Relaxed structures: amorphous Ge21As13Te45S21

A learned potential made each cell by melting and quenching, and DFT then relaxed it at 0 K.

A cell of the glass, with its volume free (As12Ge20S20Te43), relaxed in r2SCAN+rVV10:
95
Lattice="14.3576 0 0 0 14.3576 0 0 0 14.3576" pbc="T T T"
As 3.574 13.9 0.02
Ge 2.075 5.692 0.196
S 6.113 6.502 0.207
S 1.427 7.827 0.154
Te 8.503 10.309 0.181
Te 6.024 12.818 0.297
As 13.531 13.243 0.28
Te 2.285 11.668 0.713
Te 12.449 10.981 1.052
Ge 3.856 3.057 1.693
Te 12.624 3.31 1.835
Te 10.103 12.437 1.852
Te 8.061 0.847 2.068
S 2.033 4.429 2.063
Te 10.064 4.369 2.113
Ge 0.813 8.744 2.175
As 7.43 9.479 2.393
Te 3.439 0.678 2.625
S 5.594 4.018 2.745
Te 4.907 10.488 2.663
Te 14.114 14.235 2.704
Te 13.131 6.918 2.965
Te 8.104 6.996 2.987
Ge 6.081 13.991 3.511
Ge 11.637 13.882 3.555
As 8.842 2.72 3.758
Te 2.642 7.473 3.858
Te 1.209 11.65 4.143
As 8.965 10.088 4.254
Te 12.086 9.034 4.418
Ge 10.917 1.67 4.586
Te 12.999 3.262 4.667
As 0.56 5.871 4.74
Ge 5.243 3.408 4.868
Te 7.687 12.15 5.261
S 11.79 12.439 5.334
As 8.179 7.989 5.434
S 3.072 3.557 5.536
Te 5.21 10.817 5.52
Te 6.294 1.222 5.734
Te 2.324 9.477 5.761
S 0.451 0.238 6.089
S 6.029 5.076 6.142
Te 10.632 7.248 6.104
S 14.07 7.051 6.449
As 0.328 12.379 6.515
S 10.275 1.21 6.709
Ge 11.14 13.566 7.142
Ge 4.07 4.735 7.177
S 9.654 4.709 7.249
S 3.262 6.783 7.607
Te 12.763 3.137 7.933
Te 2.644 11.989 7.907
Ge 14.081 0.864 8.136
Ge 1.085 6.484 8.137
S 9.721 12.179 8.145
S 8.054 9.397 8.329
Te 3.579 0.947 8.433
Ge 6.155 10.735 8.41
Te 0.953 3.991 8.794
S 12.662 13.611 8.791
Ge 8.917 4.898 9.254
S 6.859 5.917 9.273
As 13.472 10.076 9.34
Te 4.4 3.391 9.406
S 4.963 9.134 9.582
Ge 6.931 8.091 9.726
As 1.422 0.917 9.951
Te 0.776 8.188 10.117
Ge 9.354 13.17 10.146
Te 10.257 1.312 10.191
Ge 1.7 12.835 10.172
Te 6.77 13.114 10.263
Te 10.965 9.517 10.379
As 8.149 2.857 10.547
Te 11.243 5.618 10.587
Te 14.192 11.503 11.4
S 4.286 6.65 11.711
Te 3.778 12.569 11.663
S 7.755 8.283 11.791
Te 12.787 1.565 12.132
Te 10.558 11.75 12.072
Ge 12.181 7.719 12.162
Te 7.176 0.072 12.746
Te 0.626 4.658 12.693
Ge 5.806 7.906 12.836
Ge 2.89 10.142 12.785
Te 8.416 3.789 12.925
As 10.928 4.703 13.084
Te 0.761 2.065 13.617
Te 4.619 2.916 13.557
Ge 4.331 5.497 13.639
S 5.008 9.751 13.717
Te 11.22 0.133 14.083
Te 10.48 7.127 14.134

A cell of the glass, with its volume free (As14Ge21S21Te45), relaxed in r2SCAN+rVV10:
101
Lattice="14.6647 0 0 0 14.6647 0 0 0 14.6647" pbc="T T T"
Te 8.776 6.913 0.008
S 3.093 9.237 0.105
Te 9.002 13.757 0.153
Te 4.348 13.143 0.556
Te 3.797 2.582 0.733
Ge 13.53 0.303 0.788
Te 12.639 5.908 0.864
Ge 2.527 0.315 1.028
S 0.751 11.78 1.072
S 9.727 10.934 1.295
Ge 11.869 11.564 1.658
As 3.741 6.233 1.856
Te 5.962 4.632 2.016
Te 5.266 8.377 1.969
Te 8.788 2.992 2.126
Te 13.234 2.659 2.285
Ge 14.542 6.768 2.608
As 13.339 9.842 2.731
Te 1.102 4.306 2.884
Te 11.874 13.846 2.874
As 1.896 12.084 3.018
S 7.27 14.278 3.08
Te 1.592 0.04 3.418
Te 7.038 6.745 3.469
Ge 9.22 10.72 3.488
Te 10.317 4.885 3.653
S 7.006 10.967 3.668
S 9.78 8.591 3.898
Ge 7.571 1.649 4.007
Te 3.072 5.779 4.362
Te 5.107 2.475 4.467
Ge 11.919 8.88 4.544
Te 14.483 11.326 4.528
As 13.115 1.736 4.748
Te 12.823 6.445 4.89
As 7.086 12.89 4.898
Te 10.48 12.445 4.98
Ge 11.092 3.094 5.448
Te 4.51 12.877 5.523
Te 0.391 3.185 5.885
Te 9.031 1.615 6.168
As 6.152 5.334 6.209
Te 0.749 8.071 6.351
Te 5.003 0.714 6.614
Te 2.588 10.034 6.834
Te 11.79 10.216 6.788
Te 8.593 6.236 7.012
Te 4.881 7.581 6.961
Te 0.755 14.113 7.004
S 7.87 10.146 7.229
S 11.458 4.073 7.469
Ge 13.622 3.698 8.011
Ge 7.197 8.172 8.033
S 7.878 13.434 8.045
Te 5.546 4.09 8.532
Ge 1.51 6.573 8.489
Te 2.798 4.246 8.57
Te 11.548 7.945 8.562
Te 1.542 12.06 8.664
Ge 8.096 11.422 9.053
S 13.253 1.773 9.162
Te 2.287 0.876 9.277
S 14.32 5.38 9.307
As 13.578 12.355 9.403
As 6.947 0.204 9.514
S 4.668 10.045 9.498
S 10.281 11.737 9.542
Ge 8.153 5.738 10.127
S 1.815 8.124 10.057
S 7.496 7.992 10.215
Ge 11.215 9.845 10.286
Te 10.508 0.914 10.365
Ge 4.151 7.886 10.489
Te 5.008 13.444 10.474
As 0.165 1.447 10.725
Ge 6.207 11.128 10.686
S 13.194 10.736 10.963
Te 10.86 5.663 11.073
As 8.494 14.177 11.285
As 14.276 13.75 11.389
Te 3.7 1.527 11.832
S 9.964 9.413 12.067
Ge 12 14.403 12.183
S 2.436 11.304 12.262
Te 9.312 3.32 12.36
Te 14.446 7.899 12.455
Ge 3.844 9.464 12.56
Te 7.396 5.296 12.92
Te 3.353 5.891 13.002
Ge 10.667 7.475 12.964
Te 6.316 10.347 13.127
As 10.641 12.502 13.064
Ge 2.55 3.401 13.183
Te 7.635 1.007 13.288
S 12.292 1.31 13.741
Te 0.029 3.98 13.687
S 0.847 0.453 14.229
As 1.022 6.362 14.199
S 12.565 12.049 14.244
As 12.582 8.221 14.308
Ge 2.575 11.414 14.478

A cell of the glass, with its volume free (As12Ge21S21Te45), relaxed in r2SCAN+rVV10:
99
Lattice="14.5456 0 0 0 14.5456 0 0 0 14.5456" pbc="T T T"
Te 4.218 7.929 0.022
S 1.257 10.422 0.057
Te 7.003 13.105 0.341
Ge 3.499 10.425 0.391
S 11.563 1.858 0.467
Te 2.083 14.036 0.643
Te 5.907 4.432 0.735
Te 12.656 12.712 0.658
S 10.347 5.259 0.796
Te 6.688 1.73 0.876
Ge 0.553 12.097 1.448
Te 12.952 8.286 1.586
Ge 12.946 0.52 1.694
Te 10.299 9.351 1.752
Ge 10.892 3.4 1.97
S 7.366 9.781 2.102
Ge 6.267 11.702 2.343
Te 0.85 1.129 2.429
S 4.055 11.191 2.431
As 5.02 0.528 2.63
Ge 5.716 8.276 2.969
S 12.649 3.986 3.293
Te 1.58 8.896 3.274
Te 1.058 5.284 3.433
Ge 11.34 7.064 3.513
Te 8.811 3.123 3.624
S 12.029 0.39 3.774
Te 3.755 2.514 3.761
Te 8.872 0.341 3.873
Te 3.696 5.972 3.917
Te 7.506 6.403 3.89
Te 0.515 11.358 4.01
S 6.599 12.356 4.476
As 6.402 0.072 4.638
Ge 12.636 2.287 4.77
S 12.618 8.282 4.987
S 5.15 9.231 5.069
As 3.172 8.226 5.293
S 0.169 2.107 5.609
Ge 0.718 4.296 5.826
S 9.372 9.331 6.147
Te 2.381 13.9 6.079
Ge 8.246 7.353 6.172
S 11.137 2.434 6.403
Ge 4.303 2.863 6.356
Te 6.86 3.597 6.457
S 10.103 6.114 6.63
Ge 11.184 8.106 6.652
Te 11.33 11.981 6.684
Te 13.851 13.263 6.734
S 13.426 5.223 6.768
As 2.821 4.836 7.034
As 2.978 11.494 7.059
Te 0.545 10.625 7.49
Te 6.111 7.633 7.74
Te 7.733 1.256 7.777
Te 3.995 0.751 7.907
Ge 12.335 3.604 7.922
Te 7.246 10.946 8.445
Te 2.188 8.336 8.543
S 12.293 8.588 8.538
Ge 11.403 10.663 8.93
As 11.374 0.263 9.145
Te 13.745 1.657 9.066
As 2.093 3.977 9.267
As 10.412 4.321 9.416
Ge 9.554 1.989 9.529
Te 4.059 11.756 9.491
Te 8.438 13.195 9.585
Ge 9.199 9.982 9.922
S 9.304 7.754 9.988
Ge 7.14 7.201 10.092
Te 0.049 5.419 10.196
As 3.558 5.571 10.529
Te 13.03 11.68 10.702
As 5.243 3.723 10.78
Te 1.496 8.774 11.143
Ge 13.694 3.162 11.25
Te 7.535 4.894 11.167
S 5.733 8.588 11.164
Te 6.483 14.515 11.28
Te 2.328 0.976 11.364
Te 2.13 11.561 11.464
Te 11.499 13.835 11.55
Te 11.246 3.769 11.868
Te 8.673 1.563 12.044
Te 9.007 10.842 12.432
As 2.307 4.631 12.507
S 11.315 7.505 12.777
Te 0.237 1.608 13.048
Te 4.608 12.001 13.139
Ge 4.528 3.784 13.165
As 6.394 9.046 13.282
Te 4.428 1.171 13.429
S 7.822 7.35 13.833
Ge 9.648 8.648 13.762
S 13.841 4.998 14.249
Te 1.421 6.473 14.151
Ge 12.142 6.369 14.533

A cell of the glass, with its volume free (As14Ge21S21Te45), relaxed in r2SCAN+rVV10:
101
Lattice="14.7879 0 0 0 14.7879 0 0 0 14.7879" pbc="T T T"
Ge 2.477 12.031 0.027
Ge 3.692 4.697 0.156
As 14.736 3.672 0.48
S 1.785 14.075 0.61
Te 11.368 6.819 0.672
S 5.845 4.546 0.777
As 2.517 6.755 0.862
Te 6.551 13.412 0.867
Te 2.309 2.722 1.083
S 0.304 9.262 1.232
Te 7.165 8.511 1.349
S 11.104 2.616 1.477
Ge 14.663 13.375 1.531
Ge 11.613 0.428 1.628
Te 11.103 9.547 1.603
S 3.396 11.116 1.861
Te 5.16 0.594 2.116
S 13.769 0.48 2.302
Ge 1.438 10.471 2.768
Ge 5.83 5.355 2.887
Te 14.085 6.741 2.864
Te 4.937 7.807 2.887
Te 10.078 13.643 2.962
Te 8.359 5.175 3.383
S 0.166 12.19 3.421
Te 7.85 2.473 3.731
S 4.388 4.085 4.067
As 4.077 13.958 4.077
S 2.365 0.649 4.28
Te 0.414 4.636 4.369
As 2.885 5.754 4.431
Te 7.038 11.705 4.48
Te 2.016 9.028 4.815
Te 11.745 3.643 4.865
Te 12.62 7.928 4.965
Ge 9.742 1.927 5.462
Ge 10.693 14.317 5.478
As 5.889 0.085 5.6
Ge 8.907 12.623 6.203
Te 5.103 10.907 6.314
Te 13.811 14 6.339
Te 9.892 10.203 6.443
Ge 2.304 0.967 6.504
As 0.368 9.996 6.614
S 3.018 5.861 6.71
Te 4.682 1.914 6.982
Te 0.955 3.136 6.985
S 9.82 6.579 7.049
As 4.999 6.908 6.976
Ge 10.839 4.584 7.122
S 6.4 5.091 7.138
Te 14.144 7.624 7.198
Ge 13.219 2.351 7.437
Ge 5.757 13.185 7.414
S 9.346 2.946 7.497
As 1.434 13.696 7.531
S 7.862 12.995 8.181
Ge 8.047 6.063 8.305
Te 2.115 10.53 8.592
Te 11.469 10.356 8.696
Ge 12.895 14.166 8.746
Te 12.786 4.759 8.772
S 7.309 8.161 8.781
S 10.716 14.566 8.792
Te 4.216 13.419 9.533
S 13.991 1.195 9.619
Te 4.687 7.312 9.606
Te 7.094 1.672 9.666
Te 2.829 2.604 9.705
Te 1.88 6.673 9.868
As 1.018 14.541 9.869
As 9.566 10.943 10.422
Te 13.968 12.56 10.41
Ge 4.767 1.026 10.628
Te 8.553 4.865 10.557
Ge 8.539 8.699 10.685
As 2.261 9.121 10.874
Te 10.688 14.288 11.228
As 10.107 6.871 11.339
As 1.787 4.4 11.635
Ge 8.294 0.493 11.654
S 7.357 13.242 12.006
Te 14.709 9.383 12.206
Te 6.632 9.571 12.253
Te 12.133 3.417 12.353
Te 4.236 4.482 12.418
Te 11.098 10.234 12.451
Te 3.652 12.055 12.545
S 4.824 0.982 12.919
Te 14.49 2.2 13.084
Ge 5.575 13.693 13.276
Te 8.168 2.133 13.686
Te 9.243 6.368 13.799
As 6.159 7.524 13.847
Te 3.619 8.348 13.896
Te 0.512 5.961 14.031
Ge 10.721 2.098 14.097
S 11.458 14.756 14.222
Ge 0.392 10.779 14.367
Te 9.259 10.401 14.598
S 13.518 12.274 14.733

A cell of the glass, with its volume free (As12Ge21S21Te45), relaxed in r2SCAN+rVV10:
99
Lattice="14.485 0 0 0 14.485 0 0 0 14.485" pbc="T T T"
Te 5.783 11.378 0.08
S 14.152 2.641 0.223
Te 0.28 10.847 0.212
S 12.031 7.743 0.34
Ge 8.252 1.382 0.533
S 7.653 3.568 0.779
S 3.931 3.069 0.945
Ge 13.762 6.506 1.146
Te 8.478 10.102 1.096
Ge 12.857 4.142 1.396
Ge 9.604 12.593 1.422
Te 4.978 7.142 1.464
Te 10.604 1.046 1.594
Ge 1.523 9.107 1.678
Te 6.425 14.418 1.766
Te 13.817 12.584 2.152
Te 2.663 13.448 2.312
Ge 3.247 4.672 2.575
S 0.061 7.774 2.83
Te 11.491 11.292 2.857
S 1.504 3.122 3.239
S 2.834 10.075 3.233
As 7.979 13.066 3.377
Te 10.147 6.291 3.577
Ge 4.298 8.412 3.597
Te 12.563 2.838 3.723
Ge 2.191 1.133 3.832
Ge 9.382 0.494 3.924
S 5.102 4.166 4.08
Te 6.715 9.066 4.16
Te 8.033 2.66 4.369
Ge 10.302 3.918 4.587
Te 3.731 12.848 5.045
Te 4.434 1.06 5.132
S 0.447 0.488 5.182
As 11.82 7.586 5.175
Te 13.825 5.913 5.354
Te 3.022 7.15 5.548
Te 11.281 0.131 5.722
Te 14.47 11.204 5.741
Te 9.562 11.15 5.867
Ge 4.76 5.09 6.064
As 1.204 13.421 6.622
S 6.711 6.01 6.862
Te 6.881 9.56 6.876
Te 10.394 4.128 7.178
Te 13.145 4.124 7.381
Ge 4.35 8.643 7.377
Te 10.617 7.564 7.482
As 4.463 3.117 7.636
Te 6.111 12.553 7.589
As 11.301 10.118 7.655
S 3.208 10.502 7.777
Te 9.662 0.433 7.949
Ge 0.967 10.21 7.91
Te 1.806 3.263 7.971
S 0.387 8.065 8.006
Ge 8.701 12.478 7.97
Te 13.572 13.794 8.488
Te 5.588 0.583 8.89
Ge 5.983 6.024 8.981
S 4.173 7.326 9.198
S 5.333 3.977 9.589
Te 9.503 10.529 9.595
Te 3.211 13.859 9.717
As 2.239 4.816 10.137
Te 0.332 11.492 10.13
Ge 0.442 0.983 10.271
S 7.578 6.875 10.323
Ge 0.218 7.819 10.253
S 0.118 5.566 10.364
Te 5.862 10.71 10.469
Te 12.627 2.557 10.773
Te 12.35 8.557 11.154
As 10.984 13.486 11.214
Te 8.993 3.49 11.306
Te 8.322 13.678 11.347
S 11.41 6.324 11.425
Te 1.911 9.308 11.46
As 4.873 12.917 11.564
Te 2.04 3.023 12.081
Ge 7.664 5.539 12.171
As 11.907 0.809 12.65
Ge 7.945 1.448 12.58
Te 14.236 14.034 12.591
S 5.708 1.754 12.7
As 14.124 3.841 12.777
Te 5.754 9.203 12.828
S 5.553 5.363 12.948
Te 9.483 10.047 13.013
Te 11.508 11.908 13.277
As 3.369 11.987 13.308
Ge 10.89 6.249 13.626
S 8.683 6.733 13.792
Te 1.345 6.111 14.094
Te 2.814 14.382 14.054
Ge 5.709 3.459 14.189
S 11.109 4.165 14.426
As 2.998 8.097 14.442

A cell of the glass, with its volume free (As14Ge21S21Te45), relaxed in r2SCAN+rVV10:
101
Lattice="14.6954 0 0 0 14.6954 0 0 0 14.6954" pbc="T T T"
Ge 14.063 2.749 0.008
Ge 4.207 3.148 0.428
Te 4.832 10.706 0.364
Te 0.04 5.239 0.622
Te 4.444 0.591 0.703
Ge 8.954 6.834 0.683
Ge 2.238 10.847 0.83
Ge 9.856 11.025 0.762
Te 11.723 2.114 0.956
S 10.868 5.701 0.964
S 6.997 5.991 1.351
Ge 7.483 13.588 1.528
Te 0.689 1.103 1.576
As 12.991 0.1 2.113
S 1.44 9.171 2.1
S 1.627 12.547 2.137
As 7.29 1.318 2.192
S 9.532 12.724 2.209
Te 8.815 8.946 2.326
Te 3.018 4.158 2.551
Te 5.676 12.107 2.727
Te 13.123 8.148 2.995
Te 12.804 10.876 3.361
Te 9.488 1.393 3.712
Te 13.721 4.394 3.694
Ge 1.111 10.894 3.708
Te 5.444 3.851 3.779
Ge 10.72 7.863 3.94
Te 9.73 5.486 4.269
As 0.442 2.226 4.476
Te 4.547 7.937 4.491
Te 13.07 0.627 4.749
Te 1.924 7.429 5.03
Te 5.49 1.364 5.104
Te 2.476 14.189 5.23
As 11.747 4.21 5.441
As 10.288 13.134 5.368
Te 7.665 12.562 5.602
Ge 11.509 10.925 5.72
S 10.601 8.889 5.94
Te 7.981 2.097 6.013
Ge 0.242 12.645 6.09
As 7.493 9.53 6.325
Te 4.896 9.906 6.442
Te 5.994 5.514 6.704
Te 13.014 6.122 6.681
Te 3.08 4.112 6.793
Te 0.594 2.778 7.258
Te 1.791 10.755 7.33
S 10.783 14.043 7.337
As 1.843 6.334 7.439
Ge 1.908 0.487 7.516
As 14.241 9.398 7.452
Te 8.112 7.085 7.599
S 12.798 11.16 7.566
As 7.115 13.659 7.991
As 10.246 3.893 8.377
Te 14.596 13.939 8.485
S 3.898 0.653 8.55
Ge 7.543 10.274 8.685
Te 6.279 3.568 8.767
Te 3.638 7.561 8.923
S 9.67 10.953 8.93
Ge 9.372 13.2 8.909
Ge 11.833 5.706 8.957
S 6.107 11.96 9.084
Te 11.811 2.015 9.202
S 10.786 7.451 9.936
Te 14.686 8.843 9.977
Te 8.459 4.292 10.249
S 13.591 5.142 10.217
Te 7.097 8.19 10.15
As 3.391 1.3 10.688
As 3.374 5.606 10.674
Ge 12.361 8.527 11.136
Te 2.573 13.491 11.145
Ge 12.693 3.383 11.233
Te 9.865 14.194 11.153
S 5.476 1.155 11.515
S 1.402 6.162 11.68
Te 11.379 10.902 11.828
Te 5.044 9.303 12.113
As 14.549 2.146 12.328
S 10.964 4.08 12.55
Ge 4.674 6.769 12.478
Te 13.468 14.475 12.52
S 6.383 5.256 12.571
Ge 5.053 14.008 12.925
S 12.978 7.337 12.991
S 9.253 7.322 13.215
Te 0.973 11.031 13.193
S 2.892 3.332 13.304
As 1.196 13.637 13.361
Ge 11.177 6.151 13.458
Ge 1.996 5.358 13.65
Te 7.97 10.94 13.632
Te 7.96 13.731 13.602
Te 12.295 10.978 14.414
S 3.587 6.704 14.453
Te 8.201 2.414 14.59
Ge 6.386 4.309 14.607
